Relaxed structures: I4/mmm XeF2(101) on P63/mmc MoTe2(0001)

7 cells of XeF2(101) on 10 of MoTe2(0001), with [1-3-1] along [11-20]; the film is strained by −3.2% and −4.1% in the plane and +3.2% along its normal. The learned potential PET-MAD placed the film on the substrate, for up to three pairs of terminations. DFT then relaxed up to 6 Å on each side of the interface, with the rest of the substrate held and the rest of the film rigid, and the same atoms of each slab alone.

The interface (84 F, 40 Mo, 80 Te and 42 Xe atoms), relaxed in r2SCAN+rVV10:
246
Lattice="-7.0916 0 0 -1.7729 -15.3538 0 0 0 61.44" pbc="T T F"
Te -7.097 -14.33 6.559
Te -3.551 -14.33 6.559
Te -5.324 -11.259 6.559
Te -1.778 -11.259 6.559
Te -7.097 -8.189 6.559
Te -3.551 -8.189 6.559
Te -5.324 -5.118 6.559
Te -1.778 -5.118 6.559
Te -7.097 -2.047 6.559
Te -3.551 -2.047 6.559
Mo -5.326 -13.306 8.349
Mo -1.78 -13.306 8.349
Mo -7.099 -10.235 8.349
Mo -3.553 -10.235 8.349
Mo -5.326 -7.164 8.349
Mo -1.78 -7.164 8.349
Mo -7.099 -4.094 8.349
Mo -3.553 -4.094 8.349
Mo -5.326 -1.023 8.349
Mo -1.78 -1.023 8.349
Te -7.098 -14.33 10.143
Te -3.552 -14.33 10.143
Te -5.325 -11.26 10.143
Te -1.779 -11.26 10.143
Te -7.098 -8.189 10.143
Te -3.552 -8.189 10.143
Te -5.325 -5.118 10.143
Te -1.779 -5.118 10.143
Te -7.097 -2.047 10.143
Te -3.552 -2.047 10.143
Te -5.319 -13.307 13.621
Te -1.773 -13.307 13.621
Te -7.092 -10.236 13.621
Te -3.546 -10.236 13.621
Te -5.319 -7.165 13.621
Te -1.773 -7.165 13.621
Te -7.092 -4.094 13.621
Te -3.546 -4.094 13.621
Te -5.319 -1.024 13.621
Te -1.773 -1.024 13.621
Mo -7.092 -14.33 15.416
Mo -3.546 -14.33 15.416
Mo -5.319 -11.259 15.416
Mo -1.773 -11.259 15.416
Mo -7.092 -8.189 15.416
Mo -3.546 -8.189 15.416
Mo -5.319 -5.118 15.416
Mo -1.773 -5.118 15.416
Mo -7.092 -2.047 15.416
Mo -3.546 -2.047 15.416
Te -5.319 -13.307 17.211
Te -1.773 -13.307 17.211
Te -7.092 -10.236 17.211
Te -3.546 -10.236 17.211
Te -5.319 -7.165 17.211
Te -1.773 -7.165 17.211
Te -7.092 -4.094 17.211
Te -3.546 -4.094 17.211
Te -5.319 -1.024 17.211
Te -1.773 -1.024 17.211
Te -7.092 -14.33 20.74
Te -3.546 -14.33 20.74
Te -5.319 -11.259 20.74
Te -1.773 -11.259 20.74
Te -7.092 -8.189 20.74
Te -3.546 -8.189 20.74
Te -5.319 -5.118 20.74
Te -1.773 -5.118 20.74
Te -7.092 -2.047 20.74
Te -3.546 -2.047 20.74
Mo -5.319 -13.307 22.536
Mo -1.773 -13.307 22.536
Mo -7.092 -10.236 22.536
Mo -3.546 -10.236 22.536
Mo -5.319 -7.165 22.536
Mo -1.773 -7.165 22.536
Mo -7.092 -4.094 22.536
Mo -3.546 -4.094 22.536
Mo -5.319 -1.024 22.536
Mo -1.773 -1.024 22.536
Te -7.092 -14.33 24.331
Te -3.546 -14.33 24.331
Te -5.319 -11.259 24.331
Te -1.773 -11.259 24.331
Te -7.092 -8.189 24.331
Te -3.546 -8.189 24.331
Te -5.319 -5.118 24.331
Te -1.773 -5.118 24.331
Te -7.092 -2.047 24.331
Te -3.546 -2.047 24.331
Te -5.314 -13.293 27.79
Te -1.776 -13.297 27.791
Te -7.083 -10.237 27.792
Te -3.537 -10.229 27.791
Te -5.322 -7.162 27.786
Te -1.768 -7.151 27.788
Te -7.084 -4.086 27.786
Te -3.542 -4.087 27.79
Te -5.308 -1.006 27.79
Te -1.767 -1.019 27.789
Mo -7.09 -14.307 29.582
Mo -3.549 -14.327 29.583
Mo -5.307 -11.251 29.589
Mo -1.765 -11.252 29.586
Mo -7.095 -8.191 29.58
Mo -3.542 -8.175 29.573
Mo -5.315 -5.114 29.578
Mo -1.767 -5.101 29.583
Mo -7.079 -2.039 29.577
Mo -3.54 -2.042 29.582
Te -5.314 -13.297 31.382
Te -1.787 -13.302 31.374
Te -7.081 -10.234 31.382
Te -3.529 -10.212 31.367
Te -5.326 -7.169 31.359
Te -1.771 -7.147 31.363
Te -7.077 -4.085 31.372
Te -3.549 -4.09 31.378
Te -5.309 -0.996 31.36
Te -1.76 -1.029 31.367
F -1.531 -4.347 34.242
F -3.815 -15.245 34.296
F -7.455 -13.044 34.261
F -4.457 -11.021 34.331
F -1.027 -8.702 34.255
F -5.381 -2.238 34.344
F -4.708 -6.477 34.384
Xe -1.401 -11.653 35.28
Xe -2.454 -2.904 35.298
Xe -6.258 -0.72 35.338
Xe -4.741 -13.857 35.427
Xe -5.285 -9.502 35.355
Xe -1.927 -7.273 35.361
Xe -5.717 -5.078 35.415
F -2.403 -10.249 36.324
F -1.822 -14.58 36.362
F -6.15 -8.007 36.395
F -6.718 -3.662 36.443
F -3.385 -1.471 36.367
F -5.684 -12.443 36.518
F -2.832 -5.844 36.462
F -7.012 -10.384 37.919
F -3.697 -8.204 37.945
F -4.187 -3.804 37.942
F -0.909 -1.604 37.925
F -6.497 -14.803 37.962
F -3.155 -12.573 37.951
F -7.482 -6.008 37.964
Xe -7.412 -13.373 39.038
Xe -4.101 -11.166 39.033
Xe -7.92 -8.975 39.023
Xe -4.622 -6.791 39.035
Xe -1.322 -4.591 39.041
Xe -5.121 -2.396 39.032
Xe -1.831 -0.202 39.032
F -4.534 -14.145 40.121
F -8.333 -11.952 40.121
F -5.04 -9.758 40.121
F -1.748 -7.565 40.121
F -5.547 -5.371 40.121
F -2.254 -3.178 40.121
F -6.054 -0.985 40.121
F -2.024 -14.272 41.632
F -5.823 -12.079 41.632
F -2.531 -9.886 41.632
F -6.33 -7.692 41.632
F -3.037 -5.499 41.632
F -6.836 -3.305 41.632
F -3.544 -1.112 41.632
Xe -6.278 -15.051 42.709
Xe -2.985 -12.857 42.709
Xe -6.784 -10.664 42.709
Xe -3.492 -8.471 42.709
Xe -7.291 -6.277 42.709
Xe -3.998 -4.084 42.709
Xe -0.706 -1.89 42.709
F -7.235 -13.63 43.785
F -3.942 -11.437 43.785
F -7.741 -9.243 43.785
F -4.449 -7.05 43.785
F -1.156 -4.856 43.785
F -4.955 -2.663 43.785
F -1.663 -0.47 43.785
F -4.725 -13.758 45.297
F -1.433 -11.564 45.297
F -5.232 -9.371 45.297
F -1.939 -7.177 45.297
F -5.738 -4.984 45.297
F -2.446 -2.79 45.297
F -6.245 -0.597 45.297
Xe -1.887 -14.536 46.374
Xe -5.686 -12.343 46.374
Xe -2.394 -10.149 46.374
Xe -6.193 -7.956 46.374
Xe -2.9 -5.762 46.374
Xe -6.699 -3.569 46.374
Xe -3.407 -1.376 46.374
F -6.136 -15.309 47.45
F -2.844 -13.115 47.45
F -6.643 -10.922 47.45
F -3.35 -8.728 47.45
F -7.149 -6.535 47.45
F -3.857 -4.342 47.45
F -0.564 -2.148 47.45
F -7.426 -13.243 48.961
F -4.133 -11.049 48.961
F -7.932 -8.856 48.961
F -4.64 -6.662 48.961
F -1.347 -4.469 48.961
F -5.146 -2.276 48.961
F -1.854 -0.082 48.961
Xe -4.56 -14.023 50.069
Xe -8.359 -11.829 50.069
Xe -5.067 -9.636 50.069
Xe -1.774 -7.442 50.069
Xe -5.573 -5.249 50.069
Xe -2.281 -3.056 50.069
Xe -6.08 -0.862 50.069
F -8.778 -14.797 51.187
F -5.486 -12.604 51.187
F -2.193 -10.411 51.187
F -5.992 -8.217 51.187
F -2.7 -6.024 51.187
F -6.499 -3.83 51.187
F -3.206 -1.637 51.187
F -6.268 -15.031 52.703
F -2.976 -12.838 52.703
F -6.775 -10.644 52.703
F -3.482 -8.451 52.703
F -7.281 -6.257 52.703
F -3.989 -4.064 52.703
F -0.696 -1.87 52.703
Xe -7.207 -13.604 53.799
Xe -3.915 -11.411 53.799
Xe -7.714 -9.217 53.799
Xe -4.421 -7.024 53.799
Xe -1.129 -4.83 53.799
Xe -4.928 -2.637 53.799
Xe -1.635 -0.444 53.799
F -4.328 -14.387 54.917
F -8.127 -12.193 54.917
F -4.835 -10 54.917
F -1.542 -7.807 54.917
F -5.341 -5.613 54.917
F -2.049 -3.42 54.917
F -5.848 -1.226 54.917

The strained slab of I4/mmm XeF2(101) alone (84 F and 42 Xe atoms), relaxed in r2SCAN+rVV10:
126
Lattice="-7.0916 0 0 -1.7729 -15.3538 0 0 0 34.56" pbc="T T F"
F -7.62 -13.08 6.949
F -1.017 -8.687 6.933
F -3.813 -15.244 6.964
F -4.322 -10.871 6.964
F -4.811 -6.508 6.958
F -1.538 -4.3 6.969
F -5.317 -2.102 6.951
Xe -4.729 -13.822 8.04
Xe -1.44 -11.654 8.02
Xe -5.235 -9.45 8.043
Xe -1.93 -7.265 8.011
Xe -5.734 -5.089 8.03
Xe -2.452 -2.877 8.042
Xe -6.235 -0.681 8.027
F -1.835 -14.605 9.11
F -5.652 -12.394 9.12
F -2.368 -10.236 9.108
F -6.162 -8.024 9.122
F -2.857 -5.838 9.089
F -6.652 -3.663 9.117
F -3.374 -1.451 9.123
F -6.454 -14.806 10.665
F -3.144 -12.603 10.669
F -6.935 -10.417 10.681
F -3.659 -8.224 10.67
F -7.449 -6.026 10.675
F -4.161 -3.839 10.679
F -0.863 -1.647 10.685
Xe -7.371 -13.398 11.769
Xe -4.068 -11.199 11.771
Xe -7.863 -9.001 11.77
Xe -4.579 -6.81 11.767
Xe -1.279 -4.614 11.772
Xe -5.086 -2.427 11.773
Xe -1.785 -0.231 11.776
F -4.484 -14.175 12.874
F -8.283 -11.982 12.874
F -4.991 -9.789 12.874
F -1.698 -7.595 12.874
F -5.497 -5.402 12.874
F -2.205 -3.208 12.874
F -6.004 -1.015 12.874
F -1.975 -14.303 14.385
F -5.774 -12.109 14.385
F -2.481 -9.916 14.385
F -6.28 -7.723 14.385
F -2.988 -5.529 14.385
F -6.787 -3.336 14.385
F -3.494 -1.142 14.385
Xe -6.228 -15.081 15.462
Xe -2.936 -12.888 15.462
Xe -6.735 -10.695 15.462
Xe -3.442 -8.501 15.462
Xe -7.241 -6.308 15.462
Xe -3.949 -4.114 15.462
Xe -0.656 -1.921 15.462
F -7.185 -13.661 16.538
F -3.893 -11.467 16.538
F -7.691 -9.274 16.538
F -4.399 -7.08 16.538
F -1.106 -4.887 16.538
F -4.905 -2.694 16.538
F -1.613 -0.5 16.538
F -4.675 -13.788 18.05
F -1.383 -11.595 18.05
F -5.182 -9.401 18.05
F -1.889 -7.208 18.05
F -5.689 -5.014 18.05
F -2.396 -2.821 18.05
F -6.195 -0.627 18.05
Xe -1.837 -14.566 19.127
Xe -5.636 -12.373 19.127
Xe -2.344 -10.18 19.127
Xe -6.143 -7.986 19.127
Xe -2.85 -5.793 19.127
Xe -6.649 -3.599 19.127
Xe -3.357 -1.406 19.127
F -6.087 -15.339 20.203
F -2.794 -13.146 20.203
F -6.593 -10.952 20.203
F -3.301 -8.759 20.203
F -7.1 -6.566 20.203
F -3.807 -4.372 20.203
F -0.515 -2.179 20.203
F -7.376 -13.273 21.714
F -4.084 -11.08 21.714
F -7.883 -8.886 21.714
F -4.59 -6.693 21.714
F -1.298 -4.5 21.714
F -5.097 -2.306 21.714
F -1.804 -0.113 21.714
Xe -4.51 -14.053 22.822
Xe -8.309 -11.86 22.822
Xe -5.017 -9.666 22.822
Xe -1.724 -7.473 22.822
Xe -5.524 -5.279 22.822
Xe -2.231 -3.086 22.822
Xe -6.03 -0.893 22.822
F -8.729 -14.828 23.94
F -5.436 -12.634 23.94
F -2.144 -10.441 23.94
F -5.943 -8.248 23.94
F -2.65 -6.054 23.94
F -6.449 -3.861 23.94
F -3.157 -1.667 23.94
F -6.219 -15.061 25.456
F -2.926 -12.868 25.456
F -6.725 -10.675 25.456
F -3.433 -8.481 25.456
F -7.232 -6.288 25.456
F -3.939 -4.095 25.456
F -0.647 -1.901 25.456
Xe -7.158 -13.635 26.552
Xe -3.865 -11.441 26.552
Xe -7.664 -9.248 26.552
Xe -4.372 -7.054 26.552
Xe -1.079 -4.861 26.552
Xe -4.878 -2.668 26.552
Xe -1.586 -0.474 26.552
F -4.279 -14.417 27.67
F -8.078 -12.224 27.67
F -4.785 -10.03 27.67
F -1.493 -7.837 27.67
F -5.292 -5.644 27.67
F -1.999 -3.45 27.67
F -5.798 -1.257 27.67
